Relaxed structures from a DFT study of interstitial H in amorphous Ga2O3

They can include metastable forms and reference structures, such as a clean host or a free molecule. Learned potentials proposed many of the starting structures, and made any amorphous part.

A periodic cell (Ga72HO108, charge +1), relaxed in HSE06:
181
Lattice="12.8044 0 0 0 12.8044 0 0 0 12.8044" pbc="T T T"
O 8.536 9.357 0.093
O 0.149 11.763 0.091
Ga 8.02 1.912 0.211
O 10.278 12.14 0.22
Ga 2.91 7.653 0.31
O 6.277 1.267 0.354
O 11.506 2.116 0.41
O 5.355 11.096 0.462
Ga 1.847 12.652 0.518
O 3.805 2.538 0.711
O 11.809 8.784 0.734
Ga 11.714 0.303 0.796
O 4.359 6.405 0.808
Ga 8.758 11.143 0.799
Ga 7.276 5.054 1.107
Ga 9.958 8.621 1.075
O 4.002 8.945 1.146
Ga 12.593 7.173 1.239
O 2.469 11.035 1.3
O 1.573 7.378 1.515
Ga 5.436 2.36 1.61
O 0.952 3.431 1.678
O 6.86 6.704 1.823
O 8.566 1.698 1.956
O 5.872 4.133 1.977
Ga 5.131 7.645 1.995
Ga 2.544 2.61 2.116
O 7.462 11.798 2.087
O 2.034 0.824 2.162
O 8.887 4.679 2.241
O 9.717 10.201 2.18
Ga 5.962 10.749 2.172
O 11.792 5.805 2.377
O 12.188 0.253 2.602
O 9.498 7.62 2.707
O 6.355 9.027 2.653
Ga 0.357 4.632 2.886
Ga 2.995 10.576 2.938
Ga 10.074 5.905 3.042
Ga 7.691 7.79 3.003
Ga 9.102 3.061 3.089
Ga 7.638 0.527 3.221
O 5.838 1.47 3.187
Ga 4.661 4.873 3.226
O 3.475 3.523 3.334
O 4.634 11.404 3.313
Ga 1.657 7.677 3.405
O 12.756 8.316 3.421
O 1.608 5.816 3.568
O 4.597 6.72 3.605
Ga 0.991 0.283 3.688
O 3.01 8.906 3.74
O 9.414 12.626 3.792
Ga 11.001 0.721 3.945
Ga 9.581 10.773 3.881
O 10.618 2.531 4.02
O 1.851 11.479 4.127
O 7.92 2.371 4.402
O 0.272 3.703 4.451
O 5.738 4.377 4.744
O 10 5.143 4.699
O 7.413 7.199 4.741
Ga 4.989 12.594 4.699
O 1.978 1.565 4.773
H 2.958 1.579 4.77
O 6.821 12.531 4.787
Ga 12.181 9.186 4.86
Ga 6.016 2.541 4.988
O 8.224 10.143 5.05
O 10.994 10.604 5.037
O 12.393 0.331 5.116
Ga 3.953 8.014 5.162
Ga 11.486 3.77 5.435
Ga 1.265 5.623 5.363
O 4.599 1.423 5.523
Ga 6.279 5.897 5.583
O 2.096 7.281 5.638
O 5.522 9.232 5.551
Ga 7.275 8.722 5.809
O 12.326 5.598 5.939
Ga 2.1 10.857 5.86
O 10.885 8.285 5.96
O 0.729 9.561 6.038
Ga 8.668 2.087 6.088
Ga 1.474 2.766 6.117
Ga 7.763 11.688 6.153
O 3.934 11.853 6.178
Ga 9.156 5.103 6.338
O 4.873 6.796 6.343
O 2.186 4.482 6.425
O 8.953 0.346 6.478
O 9.866 3.389 6.543
O 3.196 9.426 6.551
O 7.01 2.588 6.763
O 12.556 2.852 6.793
Ga 12.353 12.446 6.819
O 7.51 5.572 6.907
Ga 11.563 6.897 6.925
Ga 10.47 9.836 6.936
Ga 4.874 10.23 6.995
O 1.339 12.007 7.128
Ga 3.874 0.66 7.307
Ga 1.652 8.363 7.284
O 6.317 11.372 7.342
O 2.554 1.957 7.466
O 7.774 8.289 7.526
O 8.952 10.876 7.509
O 10.165 5.955 7.633
O 11.741 10.946 7.681
O 11.205 0.685 7.875
O 0.007 7.623 8.028
Ga 2.548 5.223 8.096
Ga 4.662 7.315 8.101
Ga 9.545 12.64 8.249
O 2.856 7.017 8.271
O 5.349 0.905 8.4
Ga 11.943 2.295 8.443
Ga 6.785 2.046 8.508
O 3.92 4.074 8.53
O 5.057 9.037 8.526
Ga 7.651 6.688 8.63
O 10.362 9.145 8.759
Ga 8.479 9.458 8.947
Ga 1.716 11.316 8.854
O 7.931 0.587 8.976
O 1.818 9.46 8.95
O 3.201 12.388 8.96
O 5.818 6.272 9.099
Ga 6.496 12.15 9.085
Ga 2.29 2.73 9.164
O 10.698 3.264 9.333
O 1.424 4.436 9.315
Ga 10.232 5.016 9.264
O 0.672 1.77 9.373
O 8.427 5.238 9.497
Ga 11.46 10.654 9.535
Ga 5.295 4.507 9.57
O 6.689 3.336 9.822
Ga 12.269 7.786 9.821
O 7.066 10.455 9.786
O 9.941 11.692 9.879
O 8.212 7.914 10.005
O 0.317 11.737 9.968
O 11.171 6.326 10.176
Ga 5.6 9.409 10.328
Ga 3.808 0.304 10.543
O 1.018 7.069 10.511
Ga 2.403 8.524 10.498
O 3.414 2.146 10.553
Ga 0.239 0.605 10.746
O 5.554 12.554 10.68
O 11.278 0.973 10.832
O 12.056 9.401 10.785
O 3.93 9.89 10.898
Ga 0.808 5.251 11.021
Ga 7.888 4.423 11.108
O 4.766 4.714 11.326
Ga 10.747 2.736 11.376
O 12.351 3.803 11.356
O 3.458 7.236 11.364
Ga 9.657 12.792 11.357
O 9.052 1.75 11.557
O 9.762 4.395 11.578
O 6.08 8.193 11.63
Ga 7.951 7.8 11.85
Ga 3.537 3.467 11.926
Ga 5.171 6.511 11.907
Ga 10.742 5.906 11.97
O 3.106 12.27 12.008
O 1.92 4.232 12.134
O 7.121 5.96 12.058
O 1.785 9.238 12.178
O 8 12.102 12.154
O 1.115 1.295 12.253
Ga 0.075 9.93 12.429
Ga 6.232 12.403 12.361
O 12.436 6.053 12.602
O 7.47 3.622 12.743
O 9.579 7.088 12.735
Ga 3.625 10.461 12.669
Ga 0.396 2.982 12.761

A periodic cell (Ga72HO108, charge +1), relaxed in r2SCAN:
181
Lattice="12.8044 0 0 0 12.8044 0 0 0 12.8044" pbc="T T T"
O 8.53 9.338 0.1
O 0.137 11.788 0.063
Ga 7.997 1.914 0.213
O 10.265 12.164 0.222
O 6.255 1.264 0.274
Ga 2.901 7.626 0.291
O 11.493 2.148 0.393
O 5.325 11.074 0.442
Ga 1.843 12.661 0.511
O 3.8 2.554 0.682
O 11.822 8.785 0.731
Ga 11.703 0.33 0.787
O 4.355 6.373 0.788
Ga 8.764 11.123 0.784
Ga 9.969 8.608 1.074
O 3.981 8.92 1.14
Ga 7.227 5.014 1.157
Ga 12.59 7.168 1.239
O 2.442 11.034 1.288
O 1.579 7.336 1.512
Ga 5.404 2.26 1.609
O 0.935 3.475 1.647
O 6.824 6.652 1.872
O 8.472 1.7 1.992
Ga 2.52 2.64 2.04
Ga 5.093 7.6 2.012
O 5.868 4.024 2.072
O 7.456 11.727 2.056
O 2.033 0.847 2.151
O 9.764 10.199 2.159
Ga 5.922 10.717 2.159
O 8.847 4.663 2.272
O 11.762 5.809 2.373
O 12.174 0.298 2.594
O 6.32 8.994 2.645
O 9.486 7.623 2.709
Ga 0.312 4.629 2.896
Ga 2.975 10.574 2.932
O 5.72 1.163 3.048
Ga 10.045 5.9 3.046
Ga 7.677 7.791 2.994
Ga 8.991 3.055 3.147
Ga 7.586 0.447 3.19
Ga 4.639 4.794 3.297
O 4.616 11.356 3.324
O 3.433 3.431 3.376
Ga 1.67 7.652 3.395
O 12.768 8.305 3.406
O 1.597 5.784 3.584
O 4.572 6.661 3.622
Ga 0.984 0.321 3.677
O 3.017 8.889 3.724
O 9.394 12.606 3.766
Ga 9.598 10.756 3.863
Ga 10.976 0.705 3.951
O 10.466 2.478 4.137
O 1.804 11.485 4.094
H 2.82 1.969 4.431
O 0.195 3.628 4.406
O 7.79 2.404 4.475
Ga 5.006 12.765 4.531
O 9.98 5.15 4.71
O 7.43 7.217 4.748
O 2.01 1.552 4.794
Ga 12.213 9.213 4.837
O 6.825 12.493 4.768
O 5.687 4.415 4.86
O 8.259 10.135 5.047
O 11.024 10.635 5.02
O 12.397 0.368 5.113
Ga 3.945 8.061 5.181
Ga 6.092 2.693 5.375
Ga 1.275 5.639 5.386
Ga 11.483 3.775 5.466
O 5.542 9.252 5.535
O 4.735 1.504 5.601
Ga 6.262 5.98 5.593
O 2.085 7.299 5.649
Ga 7.292 8.744 5.82
Ga 2.126 10.923 5.839
O 12.329 5.581 5.939
O 10.897 8.294 5.918
O 0.745 9.607 6.027
Ga 8.764 2.095 6.072
Ga 7.771 11.692 6.133
O 3.944 11.923 6.103
Ga 1.491 2.736 6.155
Ga 9.132 5.126 6.347
O 2.208 4.467 6.404
O 4.845 6.84 6.364
O 8.963 0.349 6.479
O 3.207 9.469 6.529
O 9.901 3.431 6.593
O 12.577 2.859 6.822
Ga 12.36 12.459 6.808
O 7.176 2.685 6.935
O 7.486 5.6 6.921
Ga 11.56 6.906 6.899
Ga 10.489 9.836 6.917
Ga 4.88 10.299 6.943
O 1.348 12.052 7.121
Ga 3.945 0.686 7.273
Ga 1.643 8.397 7.275
O 6.338 11.393 7.338
O 2.587 1.954 7.483
O 7.799 8.307 7.535
O 8.97 10.873 7.505
O 10.149 5.995 7.632
O 11.751 10.957 7.671
O 11.207 0.695 7.87
O 0.007 7.629 8.004
Ga 2.611 5.228 8.073
Ga 4.665 7.364 8.127
O 2.857 7.04 8.285
Ga 9.567 12.624 8.251
O 5.409 0.933 8.411
Ga 11.941 2.296 8.467
O 4.007 4.093 8.455
O 5.066 9.093 8.504
Ga 6.867 2.041 8.631
Ga 7.668 6.71 8.639
O 10.411 9.12 8.745
Ga 1.746 11.339 8.835
O 1.804 9.478 8.93
O 3.254 12.381 8.926
O 7.981 0.561 9.041
Ga 8.519 9.468 8.961
O 5.832 6.318 9.124
Ga 6.514 12.14 9.083
Ga 2.289 2.719 9.168
Ga 10.225 5.019 9.246
O 10.665 3.256 9.335
O 1.481 4.443 9.3
O 0.676 1.767 9.385
O 8.422 5.243 9.504
Ga 11.498 10.663 9.529
Ga 5.333 4.531 9.556
Ga 12.226 7.807 9.789
O 7.097 10.456 9.793
O 6.704 3.342 9.912
O 9.955 11.66 9.882
O 8.26 7.918 10.016
O 0.34 11.742 9.959
O 11.175 6.314 10.17
Ga 5.601 9.437 10.315
Ga 3.818 0.3 10.528
O 3.437 2.15 10.536
O 0.991 7.095 10.489
Ga 2.392 8.519 10.471
O 5.552 12.515 10.669
Ga 0.238 0.598 10.763
O 11.269 0.973 10.814
O 12.05 9.409 10.794
O 3.914 9.887 10.873
Ga 0.813 5.275 10.992
Ga 7.889 4.445 11.139
O 12.351 3.814 11.304
O 4.769 4.735 11.303
O 3.445 7.222 11.341
Ga 9.639 12.788 11.341
Ga 10.734 2.739 11.373
O 9.037 1.752 11.562
O 9.755 4.39 11.61
O 6.079 8.213 11.616
Ga 3.547 3.487 11.895
Ga 5.176 6.529 11.887
Ga 7.952 7.797 11.853
Ga 10.755 5.896 11.972
O 3.082 12.266 11.982
O 1.925 4.249 12.111
O 7.117 5.976 12.074
O 7.999 12.067 12.127
O 1.787 9.239 12.169
O 1.117 1.321 12.257
Ga 0.078 9.938 12.428
Ga 6.232 12.368 12.352
O 12.453 6.036 12.604
Ga 0.389 3.018 12.73
O 9.592 7.076 12.744
Ga 3.591 10.44 12.651
O 7.444 3.627 12.768

A periodic cell (Ga72HO108, charge +1), relaxed in HSE06:
181
Lattice="12.8044 0 0 0 12.8044 0 0 0 12.8044" pbc="T T T"
O 8.535 9.326 0.098
O 0.135 11.766 0.089
Ga 8.004 1.924 0.225
O 10.264 12.159 0.229
O 6.271 1.264 0.278
Ga 2.906 7.633 0.293
O 11.501 2.132 0.392
O 5.337 11.082 0.451
Ga 1.838 12.644 0.509
O 3.812 2.554 0.676
O 11.817 8.77 0.721
Ga 11.705 0.318 0.794
O 4.356 6.379 0.782
Ga 8.767 11.108 0.782
Ga 9.966 8.596 1.071
O 3.991 8.916 1.136
Ga 7.228 5.004 1.171
Ga 12.595 7.158 1.212
O 2.461 11.032 1.298
O 1.575 7.335 1.505
Ga 5.408 2.249 1.612
O 0.94 3.48 1.639
O 6.818 6.637 1.874
O 8.462 1.7 2.006
Ga 2.52 2.635 2.017
Ga 5.09 7.59 2.015
O 2.018 0.85 2.139
O 5.868 4.011 2.077
O 7.462 11.71 2.056
O 9.756 10.182 2.162
Ga 5.924 10.709 2.164
O 8.848 4.651 2.289
O 11.767 5.817 2.356
O 12.172 0.304 2.602
O 6.322 8.982 2.632
O 9.472 7.602 2.691
Ga 0.316 4.638 2.883
Ga 2.979 10.583 2.946
O 5.724 1.142 3.037
Ga 10.053 5.892 3.038
Ga 7.67 7.777 2.988
Ga 7.586 0.429 3.181
Ga 8.985 3.046 3.164
Ga 4.641 4.781 3.301
O 4.624 11.353 3.332
O 3.432 3.419 3.357
Ga 1.661 7.66 3.386
O 12.774 8.326 3.419
O 1.584 5.798 3.587
O 4.568 6.645 3.612
Ga 0.983 0.327 3.679
O 3.014 8.887 3.719
O 9.398 12.599 3.766
Ga 9.594 10.751 3.861
Ga 10.975 0.703 3.958
O 10.457 2.469 4.147
O 1.82 11.502 4.107
H 2.763 2.055 4.377
O 0.173 3.665 4.397
O 7.782 2.429 4.496
Ga 5.017 12.771 4.53
O 9.999 5.167 4.71
O 7.416 7.227 4.742
O 1.994 1.593 4.773
O 6.832 12.494 4.763
O 5.677 4.418 4.871
Ga 12.217 9.216 4.854
O 11.012 10.622 5.021
O 12.395 0.349 5.115
O 8.256 10.141 5.051
Ga 3.929 8.07 5.187
Ga 6.095 2.707 5.403
Ga 1.266 5.645 5.386
Ga 11.482 3.791 5.468
O 5.534 9.257 5.537
O 4.757 1.499 5.61
Ga 6.258 5.987 5.589
O 2.082 7.302 5.654
Ga 7.283 8.752 5.811
O 10.91 8.302 5.939
Ga 2.126 10.93 5.85
O 12.335 5.588 5.97
O 0.752 9.611 6.035
Ga 8.759 2.11 6.082
Ga 7.771 11.703 6.136
O 3.945 11.928 6.113
Ga 1.495 2.735 6.169
Ga 9.144 5.143 6.34
O 2.195 4.469 6.404
O 4.849 6.856 6.353
O 8.95 0.367 6.488
O 3.206 9.475 6.529
O 9.899 3.446 6.583
O 12.576 2.855 6.812
Ga 12.358 12.456 6.814
O 7.497 5.612 6.901
Ga 11.564 6.916 6.919
Ga 10.478 9.847 6.917
Ga 4.881 10.302 6.942
O 7.175 2.691 6.955
O 1.342 12.045 7.133
Ga 3.954 0.686 7.276
Ga 1.647 8.398 7.281
O 6.335 11.399 7.338
O 2.595 1.952 7.485
O 7.784 8.311 7.525
O 8.964 10.89 7.498
O 10.152 5.999 7.634
O 11.743 10.959 7.672
O 11.203 0.695 7.866
O 0.007 7.647 8.019
Ga 2.617 5.216 8.072
Ga 4.662 7.367 8.116
O 2.862 7.026 8.27
Ga 9.562 12.629 8.252
O 5.409 0.932 8.419
O 4.019 4.095 8.449
Ga 11.936 2.297 8.454
O 5.053 9.093 8.505
Ga 6.862 2.041 8.644
Ga 7.665 6.712 8.63
O 10.378 9.147 8.739
Ga 1.741 11.336 8.845
O 1.824 9.476 8.939
Ga 8.499 9.467 8.947
O 3.241 12.385 8.94
O 7.974 0.563 9.043
O 5.832 6.317 9.099
Ga 6.513 12.143 9.085
Ga 2.286 2.704 9.171
Ga 10.221 5.022 9.246
O 10.679 3.266 9.328
O 1.498 4.429 9.303
O 0.668 1.764 9.373
O 8.423 5.252 9.502
Ga 11.479 10.65 9.523
Ga 5.335 4.54 9.551
Ga 12.264 7.786 9.811
O 7.084 10.453 9.781
O 6.707 3.356 9.91
O 9.96 11.677 9.883
O 8.248 7.921 10.003
O 0.332 11.737 9.962
O 11.178 6.316 10.163
Ga 5.596 9.431 10.311
Ga 3.819 0.291 10.537
O 3.434 2.142 10.536
O 1.016 7.069 10.496
Ga 2.403 8.53 10.486
Ga 0.228 0.598 10.746
O 5.556 12.519 10.674
O 11.265 0.975 10.817
O 12.06 9.399 10.779
O 3.921 9.887 10.892
Ga 0.823 5.251 10.996
Ga 7.89 4.456 11.139
O 12.355 3.802 11.311
O 4.762 4.74 11.293
O 3.454 7.236 11.347
Ga 10.737 2.735 11.371
Ga 9.643 12.784 11.352
O 9.047 1.744 11.584
O 9.759 4.389 11.589
O 6.084 8.203 11.599
Ga 7.954 7.793 11.839
Ga 3.556 3.482 11.887
Ga 5.177 6.53 11.889
Ga 10.754 5.895 11.957
O 3.091 12.266 11.996
O 1.928 4.222 12.106
O 7.114 5.975 12.071
O 8.005 12.053 12.129
O 1.105 1.297 12.248
O 1.779 9.233 12.173
Ga 0.073 9.928 12.425
Ga 6.244 12.37 12.353
O 12.45 6.029 12.586
Ga 0.387 2.995 12.729
O 9.595 7.074 12.724
Ga 3.611 10.446 12.666
O 7.464 3.636 12.772

A periodic cell (Ga72HO108, charge +1), relaxed in r2SCAN:
181
Lattice="12.8044 0 0 0 12.8044 0 0 0 12.8044" pbc="T T T"
O 8.538 9.364 0.063
O 0.148 11.787 0.055
O 6.22 1.272 0.215
Ga 7.998 1.857 0.172
O 10.288 12.148 0.207
Ga 2.884 7.613 0.308
O 11.534 2.13 0.416
O 5.343 11.06 0.429
Ga 1.861 12.646 0.477
O 11.808 8.826 0.732
Ga 11.721 0.313 0.804
O 4.371 6.362 0.846
Ga 8.767 11.146 0.777
O 3.703 2.557 0.901
Ga 7.302 4.996 1.115
Ga 9.953 8.625 1.069
O 3.991 8.916 1.099
Ga 12.595 7.233 1.261
O 2.441 10.995 1.26
Ga 5.388 2.219 1.569
O 1.582 7.38 1.557
O 0.95 3.398 1.746
O 8.465 1.677 1.962
O 5.951 3.963 2.018
O 6.777 6.53 2.016
Ga 5.098 7.671 1.991
O 2.023 0.736 2.107
O 7.454 11.753 2.052
O 8.891 4.641 2.248
O 9.74 10.206 2.154
Ga 5.93 10.742 2.156
O 11.7 5.861 2.331
Ga 2.438 2.513 2.472
O 12.153 0.277 2.615
O 6.365 9.002 2.575
O 9.454 7.633 2.705
Ga 0.195 4.649 2.806
Ga 2.955 10.615 2.927
Ga 7.656 7.765 3.025
O 5.696 1.188 3.051
Ga 9.011 3.025 3.111
Ga 10.012 5.916 3.067
Ga 7.584 0.463 3.204
O 3.336 4.024 3.248
Ga 4.92 4.987 3.153
O 4.614 11.369 3.307
H 2.643 4.743 3.378
O 12.736 8.286 3.418
Ga 1.658 7.677 3.465
O 1.526 5.778 3.551
O 4.596 6.783 3.627
Ga 0.979 0.338 3.686
O 3.006 8.932 3.727
O 9.379 12.604 3.773
Ga 9.573 10.756 3.858
Ga 10.973 0.68 3.982
O 1.804 11.503 4.112
O 10.439 2.452 4.18
O 1.947 1.83 4.36
O 7.794 2.378 4.436
O 0.102 3.813 4.396
Ga 4.982 12.785 4.52
O 9.948 5.179 4.73
O 5.782 4.452 4.781
O 7.434 7.228 4.787
Ga 12.183 9.21 4.844
O 6.805 12.498 4.763
O 11.001 10.634 5.01
O 12.396 0.344 5.133
O 8.242 10.146 5.051
Ga 3.966 8.068 5.152
Ga 6.108 2.704 5.334
Ga 1.157 5.601 5.371
Ga 11.473 3.785 5.526
O 5.538 9.258 5.527
O 4.751 1.525 5.591
Ga 6.274 5.987 5.635
O 2.029 7.279 5.577
Ga 7.288 8.762 5.841
Ga 2.114 10.905 5.837
O 10.866 8.309 5.933
Ga 8.791 2.111 6.032
Ga 1.583 2.683 5.976
O 0.732 9.593 6.021
O 12.278 5.584 6.086
Ga 7.761 11.716 6.132
O 3.944 11.922 6.09
O 2.198 4.462 6.339
Ga 9.131 5.149 6.376
O 4.831 6.831 6.36
O 8.971 0.368 6.467
O 3.199 9.449 6.519
O 9.902 3.451 6.62
O 12.652 2.812 6.743
Ga 12.376 12.482 6.838
O 7.19 2.699 6.896
Ga 10.461 9.872 6.907
Ga 4.868 10.29 6.943
O 7.474 5.588 6.963
Ga 11.508 6.957 6.971
O 1.357 12.031 7.127
Ga 3.964 0.683 7.249
Ga 1.636 8.383 7.261
O 6.325 11.385 7.339
O 2.592 1.932 7.394
O 8.947 10.902 7.5
O 7.767 8.301 7.552
O 10.092 6.041 7.684
O 11.736 10.974 7.665
O 11.221 0.729 7.879
Ga 2.555 5.2 8.024
O 12.796 7.677 8.03
Ga 4.643 7.333 8.13
O 2.829 7.009 8.234
Ga 9.577 12.651 8.243
O 5.409 0.944 8.4
Ga 12.019 2.333 8.418
O 3.944 4.053 8.488
O 5.058 9.062 8.503
Ga 6.867 2.053 8.592
Ga 7.644 6.683 8.658
O 10.376 9.148 8.733
Ga 1.762 11.324 8.842
O 1.833 9.462 8.931
O 3.259 12.386 8.92
O 7.976 0.571 9.018
Ga 8.503 9.457 8.957
Ga 2.35 2.721 9.125
O 5.79 6.269 9.142
Ga 6.521 12.139 9.073
O 0.734 1.76 9.348
O 10.769 3.294 9.327
O 1.457 4.426 9.29
Ga 10.236 5.031 9.286
O 8.42 5.221 9.52
Ga 11.491 10.657 9.518
Ga 5.266 4.483 9.617
Ga 12.279 7.793 9.831
O 7.095 10.446 9.8
O 6.683 3.331 9.898
O 9.966 11.684 9.874
O 8.242 7.899 10.014
O 0.347 11.737 9.951
O 11.18 6.34 10.195
Ga 5.609 9.404 10.311
Ga 3.824 0.308 10.518
O 1.037 7.059 10.486
Ga 2.415 8.503 10.48
O 3.449 2.156 10.575
O 5.552 12.496 10.646
Ga 0.272 0.611 10.732
O 11.31 0.987 10.818
O 12.057 9.407 10.784
O 3.922 9.851 10.873
Ga 0.847 5.242 11.006
Ga 7.907 4.413 11.128
Ga 9.691 0.003 11.334
Ga 10.791 2.747 11.387
O 12.391 3.815 11.381
O 4.757 4.673 11.385
O 3.454 7.188 11.373
O 9.08 1.766 11.54
O 9.794 4.404 11.585
O 6.08 8.177 11.622
Ga 7.959 7.796 11.85
Ga 5.171 6.487 11.925
Ga 3.526 3.422 12.041
Ga 10.782 5.909 12
O 3.108 12.243 11.963
O 7.131 5.957 12.123
O 1.159 1.313 12.221
O 1.934 4.256 12.177
O 1.777 9.211 12.161
O 8.011 12.151 12.153
Ga 6.224 12.357 12.327
Ga 0.083 9.949 12.418
O 12.479 6.09 12.623
Ga 3.605 10.427 12.643
O 7.499 3.592 12.739
Ga 0.459 2.984 12.789
O 9.585 7.079 12.756

A periodic cell (Ga72HO108, charge +1), relaxed in HSE06:
181
Lattice="12.8044 0 0 0 12.8044 0 0 0 12.8044" pbc="T T T"
O 8.538 9.347 0.07
O 0.146 11.766 0.079
O 6.249 1.273 0.229
Ga 8.012 1.882 0.195
O 10.284 12.148 0.218
Ga 2.886 7.634 0.315
O 11.541 2.114 0.411
O 5.359 11.077 0.435
Ga 1.856 12.635 0.475
O 11.803 8.81 0.726
Ga 11.723 0.301 0.808
O 4.369 6.378 0.844
Ga 8.77 11.129 0.776
O 3.715 2.557 0.901
Ga 7.3 4.998 1.124
Ga 9.951 8.612 1.069
O 4.004 8.924 1.099
Ga 12.601 7.222 1.238
O 2.463 10.999 1.266
Ga 5.395 2.216 1.573
O 1.579 7.385 1.554
O 0.945 3.4 1.739
O 8.465 1.688 1.982
O 5.946 3.965 2.02
O 6.776 6.534 2.007
Ga 5.099 7.672 1.995
O 2.011 0.739 2.1
O 7.464 11.745 2.053
O 9.733 10.192 2.159
Ga 5.937 10.741 2.157
O 8.889 4.638 2.262
O 11.71 5.862 2.322
Ga 2.428 2.512 2.463
O 12.152 0.279 2.618
O 6.37 9.001 2.57
O 9.445 7.615 2.69
Ga 0.207 4.657 2.8
Ga 2.964 10.62 2.935
O 5.711 1.181 3.047
Ga 7.654 7.759 3.019
Ga 9.012 3.029 3.134
Ga 10.023 5.911 3.059
Ga 7.59 0.453 3.199
O 3.327 4.025 3.235
Ga 4.914 4.983 3.158
O 4.625 11.37 3.31
H 2.642 4.744 3.368
O 12.737 8.296 3.434
O 1.532 5.785 3.546
Ga 1.65 7.683 3.464
O 4.605 6.778 3.623
Ga 0.977 0.335 3.683
O 3.006 8.93 3.721
O 9.387 12.604 3.779
Ga 9.574 10.757 3.859
Ga 10.976 0.687 3.982
O 1.82 11.51 4.12
O 10.459 2.461 4.164
O 1.926 1.839 4.351
O 0.105 3.845 4.397
O 7.798 2.405 4.461
Ga 4.998 12.785 4.521
O 9.964 5.19 4.726
O 5.771 4.454 4.789
O 7.426 7.239 4.779
O 6.817 12.504 4.763
Ga 12.182 9.207 4.861
O 10.99 10.618 5.015
O 12.392 0.325 5.132
O 8.239 10.153 5.055
Ga 3.958 8.07 5.151
Ga 6.107 2.713 5.348
Ga 1.154 5.602 5.364
Ga 11.473 3.791 5.518
O 5.533 9.258 5.531
O 4.76 1.521 5.587
Ga 6.276 5.993 5.628
O 2.03 7.28 5.571
Ga 7.282 8.769 5.834
Ga 2.112 10.904 5.843
Ga 1.579 2.686 5.972
O 10.876 8.311 5.957
O 0.738 9.59 6.026
Ga 8.77 2.121 6.06
O 12.286 5.59 6.096
Ga 7.762 11.722 6.137
O 3.948 11.924 6.097
O 2.187 4.462 6.338
Ga 9.147 5.162 6.369
O 4.838 6.841 6.35
O 8.957 0.382 6.48
O 3.199 9.452 6.517
O 9.897 3.458 6.602
O 12.646 2.808 6.729
Ga 12.372 12.473 6.838
O 7.172 2.701 6.916
O 7.489 5.6 6.941
Ga 10.453 9.876 6.912
Ga 4.868 10.289 6.941
Ga 11.518 6.957 6.985
O 1.35 12.019 7.133
Ga 3.963 0.682 7.248
Ga 1.64 8.382 7.265
O 6.322 11.387 7.339
O 2.594 1.933 7.388
O 7.755 8.303 7.544
O 8.944 10.913 7.497
O 10.103 6.035 7.684
O 11.731 10.971 7.669
O 11.219 0.725 7.873
Ga 2.553 5.19 8.021
O 12.798 7.687 8.041
Ga 4.638 7.333 8.117
O 2.83 6.995 8.212
Ga 9.572 12.653 8.248
O 5.402 0.939 8.401
Ga 12.014 2.33 8.403
O 3.941 4.052 8.494
O 5.043 9.06 8.503
Ga 6.852 2.05 8.609
Ga 7.637 6.682 8.649
O 10.349 9.168 8.734
Ga 1.756 11.32 8.849
O 1.85 9.459 8.939
Ga 8.485 9.454 8.947
O 3.244 12.39 8.931
O 7.965 0.573 9.018
Ga 2.348 2.713 9.123
O 5.786 6.265 9.117
Ga 6.518 12.139 9.073
O 0.726 1.761 9.335
O 10.778 3.299 9.316
O 1.464 4.416 9.29
Ga 10.233 5.029 9.288
O 8.419 5.228 9.516
Ga 11.475 10.648 9.516
Ga 5.26 4.492 9.616
Ga 12.304 7.777 9.845
O 7.079 10.441 9.787
O 6.679 3.345 9.896
O 9.971 11.698 9.875
O 8.228 7.899 10.004
O 0.341 11.735 9.952
O 11.181 6.342 10.188
Ga 5.601 9.397 10.307
Ga 3.824 0.304 10.522
O 1.052 7.039 10.49
Ga 2.417 8.515 10.497
O 3.442 2.151 10.575
O 5.557 12.51 10.65
Ga 0.26 0.614 10.714
O 11.303 0.987 10.818
O 12.066 9.4 10.773
O 3.927 9.855 10.891
Ga 0.851 5.223 11.005
Ga 7.904 4.428 11.127
Ga 9.689 12.801 11.347
Ga 10.792 2.741 11.384
O 12.388 3.807 11.385
O 4.745 4.682 11.379
O 3.456 7.206 11.382
O 9.087 1.755 11.568
O 9.796 4.402 11.56
O 6.081 8.167 11.607
Ga 7.958 7.793 11.84
Ga 5.165 6.492 11.931
Ga 3.528 3.417 12.038
Ga 10.779 5.908 11.985
O 3.119 12.249 11.975
O 7.126 5.956 12.122
O 8.019 12.112 12.142
O 1.145 1.292 12.212
O 1.93 4.229 12.169
O 1.767 9.204 12.169
Ga 6.244 12.366 12.323
Ga 0.076 9.941 12.418
O 12.472 6.082 12.609
O 7.515 3.607 12.743
O 9.586 7.075 12.739
Ga 3.631 10.444 12.655
Ga 0.456 2.964 12.785
